Relaxed structures from a DFT study of Pt on Al's site paired with one Al vacancy in PtAl (P213)

They can include metastable forms and reference structures, such as a clean host or a free molecule. Learned potentials proposed many of the starting structures, and made any amorphous part.

A periodic cell (Al62Pt65), relaxed in r2SCAN:
127
Lattice="9.7591 9.7591 0 9.7591 0 9.7591 9.7591 -9.7591 0" pbc="T T T"
Pt 10.503 -9.01 0.748
Pt 15.422 -4.137 0.75
Pt 5.629 0.72 0.719
Pt 10.509 0.751 0.75
Pt 10.517 5.633 0.743
Al 11.433 8.072 0.749
Al 11.447 -6.563 0.755
Pt 5.643 -4.116 0.759
Pt 10.533 -4.13 0.764
Al 6.565 -1.665 0.77
Al 11.45 -1.693 0.777
Al 16.314 -1.709 0.773
Pt 15.395 0.742 0.755
Al 11.441 3.208 0.75
Al 16.312 3.199 0.761
Pt 13.897 -6.615 1.498
Al 8.079 5.598 1.646
Pt 8.993 -6.578 1.67
Al 8.089 -4.118 1.679
Pt 4.109 -1.709 1.681
Pt 8.998 -1.663 1.698
Pt 13.899 -1.705 1.704
Pt 18.761 -1.702 1.686
Al 3.205 0.746 1.652
Al 17.83 0.741 1.684
Al 8.021 0.825 1.661
Al 12.965 0.75 1.678
Pt 9.059 3.147 1.678
Pt 13.882 3.193 1.679
Al 12.956 5.633 1.671
Al 13.012 -4.197 1.764
Pt 16.446 -5.697 3.062
Pt 11.304 -5.661 3.171
Al 15.368 -3.338 3.232
Al 10.511 -3.191 3.189
Pt 16.314 -0.79 3.195
Pt 21.188 -0.772 3.183
Pt 6.548 -0.726 3.198
Pt 11.431 -0.732 3.185
Al 5.592 1.75 3.154
Al 10.509 1.686 3.206
Al 15.399 1.664 3.201
Al 20.26 1.653 3.199
Pt 11.453 4.127 3.205
Pt 16.315 4.123 3.193
Al 10.516 6.545 3.196
Al 15.402 6.569 3.2
Pt 13.897 -5.65 4.046
Pt 12.921 -8.2 4.09
Pt 8.073 -3.191 4.12
Pt 17.83 -3.192 4.114
Pt 12.894 -3.074 4.141
Al 18.754 -0.769 4.126
Al 8.981 -0.742 4.118
Al 13.893 -0.745 4.124
Pt 8.051 1.698 4.133
Pt 12.954 1.682 4.119
Pt 17.823 1.671 4.124
Al 8.998 4.119 4.106
Al 13.879 4.116 4.119
Al 18.721 4.113 4.13
Pt 12.947 6.558 4.128
Al 13.882 8.969 4.117
Pt 15.379 -8.992 5.623
Al 16.223 -6.499 5.558
Pt 10.512 -4.117 5.628
Pt 20.269 -4.121 5.642
Al 21.193 -1.679 5.646
Pt 10.496 0.764 5.634
Pt 20.268 0.756 5.646
Al 11.427 3.2 5.642
Al 16.323 3.201 5.648
Al 21.269 3.216 5.588
Pt 15.391 5.648 5.622
Al 16.313 8.09 5.639
Pt 15.444 -4.049 5.72
Al 11.424 -1.659 5.662
Al 16.331 -1.667 5.658
Pt 15.396 0.761 5.651
Al 12.988 -4.15 6.489
Pt 18.731 -6.557 6.552
Al 17.848 -4.096 6.571
Pt 8.991 -1.678 6.569
Pt 13.88 -1.667 6.585
Pt 18.774 -1.662 6.59
Pt 23.64 -1.69 6.573
Al 22.71 0.749 6.563
Al 8.059 0.775 6.557
Al 12.956 0.772 6.554
Al 17.838 0.786 6.581
Pt 13.886 3.196 6.556
Pt 18.793 3.201 6.556
Al 12.961 5.641 6.568
Al 17.839 5.643 6.559
Pt 13.887 -6.606 6.654
Pt 16.365 4.128 8.039
Pt 16.336 -5.634 8.079
Pt 21.212 -5.638 8.071
Al 15.423 -3.173 8.104
Al 20.293 -3.198 8.09
Pt 26.078 -0.762 8.08
Pt 11.445 -0.738 8.08
Pt 16.342 -0.729 8.086
Pt 21.205 -0.75 8.091
Al 10.507 1.691 8.07
Al 15.424 1.726 8.126
Al 20.271 1.696 8.088
Al 25.173 1.674 8.08
Pt 21.201 4.143 8.062
Al 15.404 6.543 8.087
Al 20.283 6.565 8.072
Pt 17.831 -8.069 9.009
Al 18.766 -5.633 8.995
Pt 12.955 -3.199 8.983
Pt 17.856 -3.183 9.023
Pt 22.726 -3.218 9.037
Al 13.883 -0.756 8.998
Al 23.636 -0.777 9.014
Al 18.75 -0.735 9.019
Pt 12.947 1.679 8.99
Pt 17.808 1.727 9.035
Pt 22.705 1.678 9.014
Al 13.942 4.12 8.967
Al 18.73 4.095 9.028
Al 23.638 4.131 9.005
Pt 17.835 6.558 8.998
Al 18.752 8.997 9.001

A periodic cell (Al62Pt65), relaxed in r2SCAN:
127
Lattice="9.7591 9.7591 0 9.7591 0 9.7591 9.7591 -9.7591 0" pbc="T T T"
Pt 10.466 -9.052 0.74
Al 11.412 -6.63 0.744
Al 11.44 3.211 0.747
Pt 10.524 5.645 0.737
Pt 5.651 -4.125 0.753
Pt 10.522 -4.139 0.76
Pt 15.395 -4.13 0.758
Al 6.544 -1.656 0.777
Al 11.445 -1.696 0.769
Al 16.321 -1.692 0.773
Pt 15.392 0.744 0.753
Pt 5.614 0.766 0.797
Pt 10.515 0.757 0.752
Al 6.528 3.178 0.759
Al 16.31 3.199 0.76
Al 11.483 8.114 0.773
Pt 13.803 -6.643 1.539
Pt 8.984 -6.581 1.668
Al 8.085 -4.118 1.679
Pt 4.125 -1.728 1.72
Pt 9.001 -1.67 1.691
Pt 13.896 -1.707 1.694
Pt 18.773 -1.69 1.688
Al 17.829 0.747 1.678
Al 8.051 0.775 1.678
Al 12.966 0.751 1.68
Pt 9.018 3.18 1.669
Pt 13.88 3.194 1.679
Al 12.96 5.645 1.671
Al 8.098 5.66 1.662
Al 12.985 -4.205 1.766
Pt 11.313 -5.687 3.149
Pt 16.456 -5.618 3.127
Pt 21.219 -0.749 3.147
Al 15.365 -3.28 3.245
Al 10.517 -3.201 3.187
Pt 16.314 -0.778 3.198
Pt 6.541 -0.72 3.201
Pt 11.438 -0.737 3.181
Al 20.28 1.622 3.15
Al 10.505 1.684 3.206
Al 15.396 1.669 3.204
Al 5.532 1.758 3.2
Pt 11.442 4.121 3.192
Pt 16.313 4.122 3.195
Al 10.536 6.563 3.189
Al 15.403 6.567 3.202
Pt 12.879 -8.209 4.097
Pt 13.879 -5.678 4.08
Pt 8.074 -3.186 4.118
Pt 17.851 -3.169 4.127
Pt 12.905 -3.079 4.141
Al 18.771 -0.756 4.11
Al 8.985 -0.744 4.115
Al 13.892 -0.745 4.131
Pt 8.045 1.694 4.135
Pt 12.953 1.682 4.122
Pt 17.827 1.679 4.12
Al 9.02 4.12 4.13
Al 13.875 4.12 4.115
Al 18.73 4.116 4.118
Pt 12.949 6.561 4.13
Al 13.861 9.002 4.077
Pt 15.381 -8.997 5.63
Al 16.233 -6.512 5.591
Pt 10.523 -4.125 5.616
Pt 20.28 -4.111 5.635
Al 21.204 -1.666 5.623
Pt 10.505 0.76 5.633
Pt 20.264 0.752 5.627
Al 11.432 3.201 5.64
Al 16.328 3.2 5.648
Al 21.288 3.212 5.569
Pt 15.398 5.639 5.634
Al 16.314 8.086 5.634
Pt 15.458 -4.051 5.704
Al 11.435 -1.662 5.662
Al 16.333 -1.659 5.667
Pt 15.398 0.763 5.653
Al 13.002 -4.143 6.488
Al 22.708 0.755 6.535
Pt 18.798 3.206 6.541
Pt 18.741 -6.565 6.556
Al 17.857 -4.095 6.572
Pt 9.002 -1.677 6.562
Pt 13.886 -1.661 6.605
Pt 18.787 -1.664 6.575
Pt 23.643 -1.684 6.559
Al 8.066 0.77 6.554
Al 12.959 0.775 6.57
Al 17.842 0.774 6.568
Pt 13.889 3.199 6.55
Al 12.964 5.642 6.569
Al 17.843 5.64 6.554
Pt 13.894 -6.605 6.681
Pt 16.34 -5.627 8.076
Pt 21.192 -5.637 8.064
Al 15.417 -3.173 8.101
Al 20.289 -3.197 8.091
Pt 21.214 -0.757 8.08
Pt 26.08 -0.769 8.079
Pt 11.448 -0.741 8.083
Pt 16.329 -0.728 8.102
Al 10.512 1.678 8.081
Al 15.376 1.673 8.12
Al 20.291 1.685 8.062
Al 25.172 1.668 8.083
Pt 16.322 4.119 8.08
Pt 21.21 4.139 8.052
Al 15.396 6.552 8.078
Al 20.296 6.567 8.065
Pt 17.818 -8.068 8.995
Al 18.757 -5.634 8.998
Pt 12.957 -3.192 8.987
Pt 17.85 -3.175 9.024
Pt 22.724 -3.227 9.04
Al 23.635 -0.78 9.007
Al 18.762 -0.748 9.005
Pt 12.926 1.65 9.004
Pt 17.849 1.703 8.998
Pt 22.701 1.675 9.012
Al 13.864 4.094 8.978
Al 18.77 4.124 8.984
Al 23.637 4.137 9.015
Pt 17.845 6.567 8.991
Al 18.756 8.998 8.995
Al 13.86 -0.727 9.079

A periodic cell (Al62Pt65), relaxed in r2SCAN:
127
Lattice="9.7591 9.7591 0 9.7591 0 9.7591 9.7591 -9.7591 0" pbc="T T T"
Pt 10.503 -9.013 0.741
Al 11.469 -6.547 0.719
Pt 15.377 -4.155 0.728
Al 6.555 3.221 0.7
Pt 10.523 5.634 0.744
Al 11.441 8.074 0.746
Pt 5.637 -4.116 0.756
Pt 10.515 -4.126 0.759
Al 6.559 -1.665 0.767
Al 11.448 -1.696 0.772
Al 16.311 -1.705 0.766
Pt 15.395 0.743 0.757
Pt 5.635 0.766 0.751
Pt 10.518 0.754 0.755
Al 11.447 3.209 0.754
Al 16.316 3.199 0.762
Pt 13.902 -6.598 1.482
Al 8.09 5.659 1.649
Pt 9.001 -6.577 1.663
Al 13.001 -4.216 1.734
Al 8.077 -4.122 1.676
Pt 4.119 -1.696 1.679
Pt 8.999 -1.675 1.691
Pt 13.905 -1.711 1.705
Pt 18.767 -1.689 1.686
Al 12.97 0.748 1.683
Al 3.198 0.758 1.651
Al 8.063 0.776 1.681
Al 17.829 0.75 1.682
Pt 9.028 3.178 1.669
Pt 13.883 3.195 1.683
Al 12.958 5.639 1.682
Pt 11.309 -5.669 3.15
Pt 16.459 -5.624 3.106
Al 15.352 -3.302 3.232
Al 10.506 -3.199 3.188
Pt 16.315 -0.781 3.19
Pt 21.191 -0.773 3.18
Pt 6.537 -0.717 3.198
Pt 11.431 -0.739 3.18
Al 10.506 1.686 3.212
Al 15.395 1.669 3.204
Al 20.256 1.653 3.189
Al 5.55 1.792 3.196
Pt 11.447 4.119 3.207
Pt 16.311 4.121 3.193
Al 10.525 6.546 3.206
Al 15.395 6.564 3.207
Pt 12.902 -8.227 4.111
Pt 13.875 -5.682 4.064
Pt 8.062 -3.19 4.121
Pt 17.835 -3.185 4.12
Pt 12.889 -3.08 4.131
Al 18.752 -0.765 4.125
Al 8.977 -0.746 4.116
Al 13.888 -0.743 4.126
Pt 8.043 1.696 4.131
Pt 12.946 1.679 4.116
Pt 17.819 1.68 4.125
Al 9.021 4.118 4.133
Al 13.877 4.107 4.139
Al 18.723 4.12 4.115
Pt 12.953 6.544 4.148
Al 13.881 8.955 4.121
Pt 15.38 -8.996 5.629
Al 16.229 -6.509 5.587
Pt 10.518 -4.12 5.621
Al 21.198 -1.69 5.646
Pt 20.271 0.745 5.635
Pt 10.499 0.762 5.634
Pt 15.397 0.763 5.648
Al 21.285 3.222 5.574
Pt 15.392 5.629 5.647
Al 16.307 8.079 5.64
Pt 15.454 -4.056 5.7
Pt 20.281 -4.125 5.654
Al 11.428 -1.661 5.655
Al 16.333 -1.662 5.662
Al 11.447 3.207 5.675
Al 16.315 3.204 5.662
Al 13.002 -4.152 6.478
Pt 18.812 3.199 6.53
Pt 18.732 -6.571 6.554
Al 17.854 -4.101 6.571
Pt 8.992 -1.681 6.561
Pt 13.882 -1.666 6.582
Pt 18.779 -1.672 6.585
Pt 23.637 -1.7 6.577
Al 22.712 0.738 6.569
Al 8.063 0.767 6.558
Al 12.964 0.794 6.56
Al 17.842 0.774 6.564
Pt 13.888 3.213 6.567
Al 12.986 5.609 6.646
Al 17.839 5.638 6.555
Pt 13.891 -6.624 6.673
Pt 16.338 -5.633 8.08
Pt 21.211 -5.632 8.096
Al 15.421 -3.175 8.092
Al 20.307 -3.207 8.097
Pt 21.203 -0.751 8.085
Pt 26.078 -0.775 8.075
Pt 11.441 -0.746 8.066
Pt 16.327 -0.715 8.091
Al 10.532 1.7 8.075
Al 20.289 1.688 8.069
Al 25.181 1.665 8.091
Al 15.363 1.756 8.109
Pt 21.214 4.14 8.055
Pt 16.358 4.161 8.068
Al 15.358 6.513 8.109
Al 20.289 6.563 8.067
Pt 17.84 -8.07 9.005
Al 18.774 -5.635 8.988
Pt 12.956 -3.199 8.981
Pt 17.847 -3.181 9.018
Al 18.759 -0.75 9.008
Al 23.637 -0.791 9.016
Al 13.877 -0.746 8.998
Pt 12.948 1.666 8.99
Pt 17.845 1.697 8.993
Pt 22.704 1.673 9.02
Al 18.767 4.122 8.977
Al 23.641 4.13 9.011
Pt 17.837 6.572 8.993
Al 18.756 9.001 8.993
Pt 22.724 -3.198 9.087

A periodic cell (Al62Pt65), relaxed in r2SCAN:
127
Lattice="9.7591 9.7591 0 9.7591 0 9.7591 9.7591 -9.7591 0" pbc="T T T"
Pt 10.506 -9.027 0.745
Al 11.405 -6.571 0.739
Al 16.287 3.167 0.693
Pt 10.522 5.63 0.745
Al 11.439 8.063 0.745
Pt 5.645 -4.122 0.754
Pt 10.514 -4.123 0.758
Pt 15.398 -4.127 0.757
Al 6.563 -1.672 0.77
Al 11.453 -1.687 0.775
Al 16.313 -1.659 0.753
Pt 5.635 0.761 0.759
Pt 10.509 0.751 0.767
Pt 15.388 0.761 0.754
Al 6.561 3.198 0.753
Al 11.447 3.206 0.755
Pt 13.847 -6.601 1.543
Al 17.811 0.754 1.648
Pt 8.981 -6.581 1.665
Al 8.078 -4.124 1.678
Pt 4.122 -1.697 1.675
Pt 9.005 -1.673 1.701
Pt 13.902 -1.701 1.692
Pt 18.767 -1.682 1.683
Al 3.192 0.741 1.655
Al 8.066 0.776 1.693
Al 12.978 0.753 1.674
Pt 9.023 3.184 1.677
Pt 13.886 3.188 1.679
Al 12.964 5.63 1.67
Al 8.094 5.663 1.672
Al 12.978 -4.175 1.762
Pt 16.448 -5.62 3.145
Pt 11.312 -5.672 3.154
Al 15.364 -3.276 3.241
Al 10.509 -3.199 3.196
Pt 16.326 -0.785 3.203
Pt 21.19 -0.779 3.184
Pt 6.549 -0.736 3.193
Pt 11.436 -0.734 3.188
Al 20.25 1.649 3.187
Al 10.507 1.682 3.219
Al 15.398 1.66 3.183
Al 5.573 1.773 3.23
Pt 11.447 4.118 3.197
Pt 16.315 4.114 3.175
Al 10.525 6.547 3.2
Al 15.403 6.557 3.201
Pt 12.898 -8.224 4.096
Pt 13.861 -5.678 4.122
Pt 8.068 -3.19 4.125
Pt 17.85 -3.182 4.131
Pt 12.897 -3.081 4.144
Al 18.761 -0.76 4.123
Al 8.979 -0.745 4.129
Al 13.892 -0.748 4.12
Pt 8.047 1.692 4.147
Pt 12.953 1.679 4.126
Pt 17.821 1.673 4.113
Al 9.015 4.115 4.138
Al 13.883 4.112 4.117
Al 18.724 4.117 4.118
Pt 12.957 6.553 4.13
Al 13.886 8.962 4.121
Pt 15.343 -9.002 5.606
Al 16.213 -6.551 5.641
Pt 10.529 -4.136 5.625
Pt 20.277 -4.125 5.648
Al 21.204 -1.68 5.645
Pt 10.478 0.757 5.647
Pt 15.403 0.757 5.64
Pt 20.287 0.751 5.64
Al 11.426 3.191 5.643
Al 16.328 3.202 5.635
Al 21.317 3.212 5.595
Pt 15.398 5.634 5.637
Pt 15.466 -4.06 5.696
Al 11.423 -1.665 5.662
Al 16.334 -1.667 5.664
Al 16.311 8.098 5.651
Al 13.027 -4.189 6.48
Pt 18.798 3.205 6.543
Pt 18.73 -6.566 6.565
Al 17.855 -4.1 6.581
Pt 8.99 -1.678 6.569
Pt 13.884 -1.678 6.581
Pt 18.783 -1.665 6.58
Pt 23.645 -1.682 6.574
Al 7.984 0.799 6.594
Al 12.949 0.759 6.55
Al 17.852 0.775 6.559
Al 22.746 0.764 6.607
Pt 13.885 3.19 6.559
Al 12.965 5.644 6.572
Al 17.845 5.643 6.556
Pt 13.928 -6.671 6.731
Pt 16.34 -5.605 8.047
Pt 21.194 -5.638 8.067
Al 15.421 -3.193 8.094
Al 20.297 -3.196 8.091
Pt 21.216 -0.758 8.09
Pt 26.059 -0.751 8.074
Pt 11.434 -0.748 8.077
Pt 16.338 -0.737 8.092
Al 10.483 1.68 8.079
Al 15.399 1.68 8.081
Al 20.298 1.687 8.068
Pt 16.33 4.124 8.069
Pt 21.224 4.141 8.055
Al 15.41 6.575 8.083
Al 20.287 6.561 8.067
Pt 17.819 -8.067 8.991
Al 18.74 -5.644 8.996
Pt 12.958 -3.212 8.983
Pt 17.863 -3.165 9.028
Pt 22.731 -3.191 9.034
Al 13.879 -0.764 8.997
Al 18.771 -0.746 9.009
Al 23.666 -0.705 8.993
Pt 12.937 1.67 8.985
Pt 17.847 1.696 9.002
Pt 22.671 1.709 9.026
Al 13.875 4.134 8.966
Al 18.775 4.119 8.982
Al 23.68 4.09 9.003
Pt 17.842 6.559 9.002
Al 18.717 9.015 8.987

A periodic cell (Al62Pt65), relaxed in r2SCAN:
127
Lattice="9.7591 9.7591 0 9.7591 0 9.7591 9.7591 -9.7591 0" pbc="T T T"
Pt 10.503 -9.018 0.742
Al 11.408 -6.564 0.731
Pt 10.518 5.629 0.75
Al 11.437 8.062 0.747
Pt 5.643 -4.115 0.758
Pt 10.515 -4.117 0.759
Pt 15.406 -4.143 0.767
Al 6.565 -1.666 0.768
Al 11.445 -1.682 0.774
Al 16.323 -1.7 0.775
Pt 15.39 0.738 0.754
Pt 5.639 0.763 0.758
Pt 10.509 0.766 0.757
Al 6.579 3.197 0.781
Al 11.436 3.211 0.766
Al 16.314 3.199 0.76
Pt 13.844 -6.615 1.539
Pt 8.986 -6.581 1.67
Al 8.082 -4.114 1.679
Pt 4.12 -1.698 1.672
Pt 8.997 -1.661 1.697
Pt 13.899 -1.709 1.696
Pt 18.77 -1.691 1.691
Al 3.193 0.732 1.653
Al 17.829 0.74 1.685
Al 8.074 0.805 1.703
Al 12.961 0.754 1.682
Pt 9.023 3.2 1.689
Pt 13.897 3.188 1.668
Al 8.123 5.635 1.734
Al 12.959 5.636 1.668
Al 12.98 -4.18 1.765
Pt 11.303 -5.669 3.15
Pt 16.484 -5.632 3.16
Al 15.371 -3.309 3.248
Al 10.505 -3.186 3.189
Pt 16.303 -0.769 3.192
Pt 21.188 -0.783 3.177
Pt 6.542 -0.731 3.197
Pt 11.421 -0.711 3.181
Al 20.265 1.649 3.193
Al 15.392 1.672 3.201
Al 5.607 1.778 3.228
Al 10.481 1.76 3.23
Pt 16.315 4.124 3.195
Pt 11.483 4.159 3.186
Al 10.483 6.507 3.225
Al 15.398 6.564 3.205
Pt 12.926 -8.207 4.089
Pt 13.871 -5.645 4.078
Pt 8.07 -3.187 4.124
Pt 12.884 -3.065 4.134
Al 18.759 -0.765 4.124
Al 8.974 -0.726 4.12
Al 13.881 -0.739 4.118
Pt 8.071 1.708 4.143
Pt 12.947 1.688 4.118
Pt 17.824 1.674 4.123
Al 13.872 4.116 4.116
Al 18.724 4.117 4.126
Pt 12.947 6.559 4.128
Al 13.884 8.967 4.116
Pt 17.837 -3.142 4.16
Pt 15.386 -9 5.635
Al 16.317 -6.507 5.593
Pt 20.241 -4.151 5.606
Pt 10.517 -4.124 5.619
Al 21.184 -1.698 5.632
Pt 10.496 0.77 5.63
Pt 15.402 0.757 5.642
Pt 20.285 0.756 5.637
Al 11.385 3.23 5.59
Al 16.323 3.201 5.648
Al 21.291 3.218 5.58
Pt 15.395 5.634 5.64
Al 16.311 8.082 5.64
Pt 15.477 -4.071 5.7
Al 11.421 -1.657 5.655
Al 16.332 -1.669 5.661
Al 13.007 -4.159 6.472
Al 17.88 -4.137 6.537
Al 12.951 0.764 6.543
Pt 18.795 3.203 6.549
Al 12.945 5.631 6.549
Pt 18.778 -6.563 6.592
Pt 8.993 -1.683 6.562
Pt 13.888 -1.68 6.576
Pt 18.785 -1.674 6.583
Pt 23.632 -1.702 6.569
Al 22.718 0.75 6.564
Al 8.071 0.786 6.552
Al 17.853 0.767 6.561
Pt 13.873 3.188 6.551
Al 17.841 5.64 6.565
Pt 13.924 -6.616 6.668
Pt 21.216 4.136 8.05
Pt 16.348 -5.635 8.084
Pt 21.198 -5.63 8.055
Al 15.423 -3.188 8.089
Al 20.282 -3.208 8.072
Pt 21.21 -0.763 8.078
Pt 26.085 -0.768 8.077
Pt 11.44 -0.749 8.069
Pt 16.336 -0.739 8.089
Al 10.504 1.683 8.064
Al 15.395 1.683 8.082
Al 20.292 1.686 8.072
Al 25.182 1.667 8.091
Pt 16.332 4.118 8.082
Al 15.401 6.552 8.088
Al 20.284 6.556 8.067
Pt 17.83 -8.087 9.023
Al 18.759 -5.634 8.993
Pt 12.952 -3.204 8.977
Pt 17.848 -3.181 9.016
Pt 22.712 -3.218 9.029
Al 13.882 -0.762 8.995
Al 23.636 -0.779 9.009
Al 18.765 -0.748 9.011
Pt 12.937 1.668 8.981
Pt 17.838 1.691 8.993
Pt 22.703 1.679 9.018
Al 13.88 4.122 8.966
Al 18.774 4.11 9.003
Al 23.643 4.131 9.005
Pt 17.839 6.553 9.016
Al 18.754 8.986 8.998

A periodic cell (Al62Pt65), relaxed in r2SCAN:
127
Lattice="9.7591 9.7591 0 9.7591 0 9.7591 9.7591 -9.7591 0" pbc="T T T"
Pt 10.503 -9.015 0.737
Al 11.409 -6.563 0.73
Al 16.317 3.213 0.747
Pt 5.635 -4.12 0.753
Pt 10.509 -4.119 0.753
Pt 15.398 -4.136 0.761
Al 6.566 -1.667 0.772
Al 11.441 -1.69 0.767
Al 16.32 -1.691 0.774
Pt 15.394 0.749 0.75
Pt 5.64 0.763 0.75
Pt 10.511 0.759 0.752
Al 6.572 3.199 0.751
Al 11.443 3.208 0.752
Pt 10.515 5.636 0.753
Al 11.445 8.065 0.751
Pt 13.858 -6.608 1.535
Al 3.193 0.739 1.65
Pt 8.99 -6.577 1.659
Al 8.079 -4.12 1.675
Pt 4.126 -1.692 1.672
Pt 9.003 -1.658 1.71
Pt 13.899 -1.708 1.693
Pt 18.776 -1.682 1.681
Al 17.828 0.743 1.685
Al 8.069 0.782 1.687
Al 12.968 0.756 1.679
Pt 9.021 3.196 1.694
Pt 13.89 3.197 1.675
Al 12.956 5.64 1.672
Al 8.094 5.667 1.69
Al 12.976 -4.181 1.757
Pt 11.294 -5.671 3.15
Pt 16.44 -5.621 3.156
Al 10.5 -3.196 3.185
Pt 16.318 -0.786 3.199
Pt 21.186 -0.776 3.185
Pt 6.545 -0.724 3.205
Pt 11.44 -0.73 3.178
Al 20.254 1.647 3.186
Al 10.51 1.691 3.209
Al 15.398 1.666 3.201
Al 5.582 1.77 3.224
Pt 11.438 4.126 3.196
Pt 16.313 4.12 3.194
Al 10.507 6.543 3.233
Al 15.401 6.563 3.199
Al 15.361 -3.287 3.269
Pt 12.917 -8.21 4.091
Pt 13.846 -5.638 4.079
Pt 8.069 -3.189 4.122
Pt 17.835 -3.198 4.137
Pt 12.876 -3.064 4.126
Al 18.749 -0.791 4.142
Al 8.985 -0.744 4.123
Al 13.896 -0.744 4.121
Pt 8.063 1.695 4.14
Pt 12.954 1.686 4.123
Pt 17.826 1.665 4.125
Al 13.873 4.12 4.115
Al 18.719 4.112 4.123
Pt 12.958 6.563 4.119
Al 13.88 8.969 4.12
Al 8.995 4.15 4.202
Pt 15.386 -8.995 5.634
Al 16.3 -6.495 5.637
Pt 10.523 -4.122 5.62
Al 21.164 -1.696 5.648
Pt 10.517 0.746 5.628
Pt 15.413 0.739 5.641
Pt 20.284 0.762 5.629
Al 11.415 3.21 5.638
Al 16.324 3.193 5.641
Al 21.291 3.223 5.58
Pt 15.393 5.635 5.637
Al 16.308 8.082 5.643
Pt 15.464 -4.093 5.727
Pt 20.267 -4.123 5.664
Al 11.435 -1.664 5.665
Al 16.363 -1.727 5.686
Al 13.026 -4.155 6.467
Al 12.967 0.761 6.549
Pt 18.797 3.203 6.547
Pt 18.745 -6.599 6.594
Pt 8.998 -1.682 6.564
Pt 13.896 -1.679 6.576
Pt 18.756 -1.675 6.583
Pt 23.629 -1.693 6.568
Al 22.713 0.75 6.563
Al 8.071 0.773 6.561
Al 17.859 0.755 6.564
Pt 13.883 3.195 6.552
Al 12.94 5.644 6.556
Al 17.843 5.64 6.555
Pt 13.924 -6.614 6.67
Pt 16.374 -5.602 8.055
Pt 21.182 -5.633 8.057
Al 15.464 -3.199 8.067
Al 20.214 -3.215 8.06
Pt 11.445 -0.751 8.079
Pt 21.209 -0.762 8.083
Pt 26.079 -0.766 8.078
Pt 16.344 -0.739 8.094
Al 10.507 1.683 8.065
Al 15.404 1.68 8.073
Al 20.298 1.685 8.067
Al 25.193 1.682 8.088
Pt 16.332 4.125 8.067
Pt 21.221 4.14 8.051
Al 15.39 6.556 8.085
Al 20.293 6.557 8.071
Pt 17.832 -8.069 9.017
Al 18.735 -5.592 8.957
Pt 12.965 -3.197 8.976
Pt 22.701 -3.214 9.025
Al 13.89 -0.76 8.993
Al 18.765 -0.767 9
Al 23.634 -0.778 9.01
Pt 12.941 1.676 8.98
Pt 17.851 1.699 8.999
Pt 22.714 1.685 9.018
Al 13.874 4.131 8.958
Al 18.776 4.12 8.991
Al 23.656 4.14 8.998
Pt 17.837 6.562 8.998
Al 18.751 8.996 8.995
Pt 17.813 -3.177 9.059

A periodic cell (Al62Pt65), relaxed in r2SCAN:
127
Lattice="9.7591 9.7591 0 9.7591 0 9.7591 9.7591 -9.7591 0" pbc="T T T"
Pt 10.447 -9.039 0.72
Pt 15.404 -4.117 0.732
Pt 5.713 0.795 0.728
Al 6.587 3.217 0.733
Al 11.449 -6.636 0.761
Pt 5.642 -4.119 0.763
Pt 10.519 -4.141 0.766
Al 6.565 -1.665 0.765
Al 11.436 -1.689 0.774
Al 16.315 -1.685 0.772
Pt 15.401 0.745 0.77
Pt 10.515 0.759 0.759
Al 11.444 3.217 0.756
Al 16.322 3.198 0.774
Pt 10.519 5.652 0.751
Al 11.466 8.123 0.794
Pt 13.891 -6.44 1.48
Pt 9.014 -6.597 1.699
Al 8.091 -4.133 1.685
Al 12.96 -4.123 1.718
Pt 4.152 -1.756 1.676
Pt 8.996 -1.674 1.691
Pt 13.888 -1.695 1.696
Pt 18.754 -1.699 1.69
Al 17.844 0.749 1.705
Al 8.077 0.783 1.69
Al 12.964 0.751 1.694
Pt 9.032 3.186 1.672
Pt 13.884 3.195 1.692
Al 12.948 5.632 1.684
Al 8.089 5.657 1.668
Pt 3.269 0.864 1.997
Pt 11.36 -5.668 3.149
Pt 16.433 -5.621 3.125
Al 15.369 -3.266 3.231
Al 10.512 -3.195 3.201
Pt 16.316 -0.778 3.206
Pt 6.542 -0.712 3.197
Pt 11.431 -0.749 3.2
Al 20.488 1.633 3.188
Al 10.501 1.676 3.218
Al 15.409 1.673 3.209
Al 5.421 1.762 3.208
Pt 11.431 4.114 3.207
Pt 16.324 4.129 3.198
Al 10.493 6.525 3.226
Al 15.401 6.577 3.22
Pt 21.105 -0.846 3.26
Al 13.788 9.09 4.005
Pt 13.877 -5.886 4.116
Pt 8.08 -3.197 4.126
Pt 12.926 -3.16 4.143
Pt 17.815 -3.199 4.143
Al 8.98 -0.753 4.124
Al 13.88 -0.774 4.133
Pt 8.018 1.679 4.135
Pt 12.955 1.675 4.126
Pt 17.852 1.683 4.119
Al 8.996 4.102 4.139
Al 13.876 4.121 4.113
Al 18.757 4.101 4.119
Pt 12.955 6.561 4.13
Al 18.741 -0.771 4.151
Al 21.358 3.16 5.523
Pt 15.306 -9.017 5.58
Al 16.197 -6.544 5.582
Pt 10.533 -4.145 5.628
Pt 10.508 0.751 5.641
Pt 15.4 0.754 5.637
Pt 20.32 0.798 5.599
Al 11.425 3.193 5.644
Al 16.342 3.197 5.63
Pt 15.393 5.644 5.635
Al 16.299 8.091 5.626
Pt 15.408 -4.091 5.686
Pt 20.256 -4.134 5.658
Al 11.433 -1.689 5.653
Al 16.312 -1.685 5.665
Al 21.173 -1.674 5.65
Al 12.99 -4.165 6.519
Pt 23.621 -1.644 6.529
Al 8.06 0.767 6.55
Pt 13.89 3.203 6.533
Pt 18.81 3.194 6.539
Al 17.854 5.637 6.547
Pt 18.724 -6.584 6.562
Al 17.827 -4.12 6.572
Pt 8.994 -1.679 6.561
Pt 13.872 -1.677 6.596
Pt 18.758 -1.676 6.594
Al 12.964 0.762 6.559
Al 17.85 0.764 6.552
Al 22.674 0.784 6.553
Al 12.95 5.658 6.551
Pt 13.884 -6.653 6.705
Pt 16.34 4.138 8.048
Pt 16.329 -5.631 8.081
Pt 21.19 -5.637 8.066
Al 15.402 -3.19 8.094
Al 20.276 -3.2 8.093
Pt 21.192 -0.756 8.093
Pt 26.088 -0.753 8.068
Pt 11.45 -0.745 8.082
Pt 16.326 -0.746 8.091
Al 10.523 1.683 8.079
Al 15.41 1.69 8.068
Al 20.296 1.691 8.065
Al 25.174 1.659 8.095
Pt 21.211 4.136 8.056
Al 15.396 6.588 8.055
Al 20.286 6.562 8.072
Al 13.884 4.17 8.9
Pt 17.823 -8.068 9.006
Al 18.762 -5.648 9.01
Pt 12.942 -3.19 8.997
Pt 17.839 -3.196 9.026
Pt 22.72 -3.178 9.002
Al 23.638 -0.756 8.998
Al 18.757 -0.748 9.007
Pt 12.981 1.703 8.956
Pt 17.85 1.703 8.985
Pt 22.695 1.676 9.039
Al 18.782 4.127 8.978
Al 23.633 4.134 9.031
Pt 17.832 6.567 8.994
Al 18.757 8.987 8.999
Al 13.866 -0.715 9.055
